Relaxed structures from a DFT study of the aqueous equilibrium [Ce(NH3)(H2O)8]³⁺ ⇌ [Ce(NH3)(OH)(H2O)6]²⁺ + H2O + H⁺

They can include metastable forms and fragments. Learned potentials proposed many of the starting structures.

A dissolved species with 12 outer waters (1 Ce, 36 H, 1 N and 17 O atoms, charge +2, doublet), relaxed in B3LYP-D4 in a continuum of water:
55
pbc="F F F"
Ce 1.097 -0.661 0.17
N 2.686 -2.636 0.949
H 2.101 -3.436 1.209
H 3.335 -2.963 0.229
H 3.248 -2.401 1.77
O 1.255 -0.507 2.703
O -0.932 -2.195 0.227
O 2.709 1.272 0.117
O 1.701 -1.422 -1.869
O -0.693 1.098 -0.365
H -1.424 -2.232 -0.639
H 2.322 -2.101 -2.166
H 0.744 -1.259 3.106
H 2.444 1.971 0.764
H -0.327 2.021 -0.467
H -1.588 -1.947 0.926
H 2.67 1.712 -0.768
H 0.825 0.317 3.036
H -1.102 0.876 -1.244
O 1.713 3.207 1.786
H 2.251 3.844 2.278
H 1.101 2.79 2.442
O -2.205 -2.165 -2.138
H -1.975 -1.261 -2.477
H -1.825 -2.784 -2.78
O 0.361 3.568 -0.626
H 1.051 3.327 -1.284
H 0.841 3.596 0.231
O -3.249 1.891 -4.345
H -4.17 1.593 -4.273
H -3.277 2.826 -4.085
O 2.286 2.468 -2.318
H 2.973 2.9 -2.848
H 1.89 1.762 -2.893
O -2.188 1.224 1.883
H -1.739 1.21 0.997
H -2.945 1.822 1.795
O -0.279 -2.556 3.636
H -0.084 -3.285 3.005
H -1.124 -2.183 3.301
O -2.49 -1.437 2.33
H -3.414 -1.715 2.414
H -2.503 -0.452 2.229
O -0.01 1.836 3.382
H -0.21 2.085 4.297
H -0.882 1.702 2.93
O 1.089 0.414 -3.614
H 1.372 -0.35 -3.007
H 1.36 0.169 -4.511
O -1.523 0.37 -2.821
H -0.633 0.417 -3.25
H -2.133 0.928 -3.36
O 0.168 -4.377 1.539
H -0.396 -5.164 1.526
H -0.272 -3.727 0.943

A dissolved species with 12 outer waters (1 Ce, 42 H, 1 N and 20 O atoms, charge +2, doublet), relaxed in B3LYP-D4 in a continuum of water:
64
pbc="F F F"
Ce -0.433 0.31 0.556
N -2.41 1.911 -0.172
H -3.202 1.885 0.473
H -2.102 2.886 -0.233
H -2.766 1.651 -1.095
O 0.801 2.638 0.794
O -0.632 -1.638 -0.829
O 2.016 -1.866 -1.614
O 0.29 -1.584 2.27
O -0.137 1.208 -1.868
O 2.168 -0.006 0.325
O -2.673 -0.592 1.531
O -0.868 1.362 2.916
H 1.524 2.668 0.131
H 1.244 2.611 1.673
H -0.859 -1.454 -1.754
H 2.345 -2.767 -1.387
H 1.056 -1.866 -1.367
H 1.187 -1.369 2.61
H 0.353 -2.446 1.794
H 0.67 0.896 -2.342
H -0.914 0.908 -2.407
H 2.557 0.795 -0.094
H 2.283 -0.735 -0.338
H -2.952 -1.381 1.013
H -2.55 -0.889 2.457
H -1.172 0.665 3.532
H -0.004 1.677 3.265
O 2.567 -4.424 -0.706
H 3.294 -4.47 -0.067
H 1.751 -4.306 -0.163
O 2.237 0.451 -3.021
H 2.338 0.39 -3.983
H 2.3 -0.469 -2.67
O -2.4 0.599 -3.196
H -2.937 -0.219 -3.042
H -2.386 0.721 -4.157
O 2.705 -0.378 2.923
H 2.722 -0.266 1.938
H 3.567 -0.742 3.175
O 2.863 2.289 -1.068
H 2.767 1.769 -1.899
H 3.761 2.652 -1.073
O -1.675 -1.077 4.061
H -0.902 -1.465 3.586
H -1.816 -1.603 4.861
O -3.964 -1.596 -2.726
H -3.857 -2.282 -3.403
H -3.693 -2.028 -1.879
O -3.058 -2.567 -0.325
H -3.061 -3.517 -0.136
H -2.099 -2.317 -0.502
O 1.724 2.143 3.352
H 2.151 2.695 4.024
H 2.208 1.282 3.338
O -0.833 4.782 -0.008
H -0.672 4.597 -0.96
H -0.271 4.107 0.43
O 0.232 -3.741 0.576
H -0.15 -3.078 -0.063
H -0.465 -4.396 0.731
O -0.251 3.888 -2.602
H -0.164 2.942 -2.337
H 0.645 4.158 -2.853

A dissolved species with 12 outer waters (1 Ce, 42 H, 1 N and 20 O atoms, charge +2, doublet), relaxed in B3LYP-D4 in a continuum of water:
64
pbc="F F F"
Ce -0.354 0.652 0.185
N -2.379 2.198 -0.508
H -3.196 1.667 -0.825
H -2.683 2.759 0.29
H -2.143 2.855 -1.255
O 0.469 3.113 0.194
O -1.122 -1.171 -1.107
O 1.307 -1.68 -2.247
O 0.508 -1.512 1.536
O -0.191 1.311 -2.426
O 2.103 0.303 -0.627
O -2.374 0.135 1.701
O 0.303 1.399 2.604
H 0.579 3.468 -0.717
H 1.349 3.257 0.614
H -1.623 -0.844 -1.872
H 1.659 -2.494 -1.817
H 0.394 -1.566 -1.864
H 1.486 -1.439 1.623
H 0.334 -2.441 1.246
H 0.47 0.702 -2.79
H -1.046 1.036 -2.846
H 2.58 1.067 -1.033
H 1.971 -0.394 -1.328
H -3.039 -0.484 1.313
H -2.059 -0.285 2.529
H -0.051 0.743 3.238
H 1.27 1.441 2.789
O 2.218 -3.942 -0.885
H 2.953 -3.674 -0.313
H 1.454 -4.061 -0.274
O -2.573 0.482 -3.424
H -3.323 0.321 -2.798
H -2.619 -0.226 -4.084
O -4.555 0.205 -1.571
H -5.467 0.141 -1.891
H -4.471 -0.477 -0.862
O 3.383 2.589 -1.439
H 3.421 2.951 -0.521
H 4.299 2.552 -1.753
O -2.287 -3.327 -0.417
H -2.531 -3.822 -1.214
H -1.806 -2.471 -0.746
O 3.049 3.422 1.139
H 3.36 4.262 1.509
H 3.162 2.743 1.85
O 3.2 -0.872 1.519
H 2.965 -0.454 0.65
H 3.961 -1.449 1.354
O -0.851 -0.861 3.782
H -0.86 -1.432 4.563
H -0.294 -1.307 3.097
O 0.003 -4.084 0.757
H -0.11 -4.745 1.456
H -0.891 -3.956 0.338
O -4.149 -1.574 0.481
H -3.586 -2.337 0.189
H -4.897 -1.952 0.967
O 3.047 1.409 2.954
H 3.474 1.418 3.823
H 3.258 0.535 2.538
O 1.046 3.782 -2.462
H 0.544 2.957 -2.647
H 1.95 3.457 -2.265
